Relaxed surfaces of IrAsSe (Pca21)

Miller indices refer to the conventional cell with roughly a = 6.0 Å, b = 6.0 Å, c = 6.0 Å. A slab's termination, or an adsorbate's site, needn't be the most stable one. Unless it was free, the lattice is the bulk crystal's, which may come from another functional.

A (010) slab (8 As, 8 Ir and 8 Se atoms), relaxed in r2SCAN+rVV10:
24
Lattice="5.9448 0 0 0 5.9527 0 0 0 24.6418" pbc="T T F"
Se 0.731 0.699 7.128
Se 3.703 2.278 7.128
Ir 2.952 0.022 7.979
Ir 5.924 2.954 7.979
As 2.252 3.687 8.528
As 5.225 5.242 8.528
As 2.229 0.726 10.103
As 5.201 2.25 10.103
Ir 0.004 0.026 10.776
Ir 2.977 2.95 10.776
Se 0.678 3.67 11.507
Se 3.651 5.259 11.507
Se 0.678 0.694 13.135
Se 3.651 2.283 13.135
Ir 0.004 3.002 13.866
Ir 2.977 5.927 13.866
As 2.229 3.702 14.539
As 5.201 5.227 14.539
As 2.252 0.711 16.114
As 5.225 2.266 16.114
Ir 2.952 2.998 16.663
Ir 5.924 5.931 16.663
Se 0.731 3.675 17.514
Se 3.703 5.254 17.514
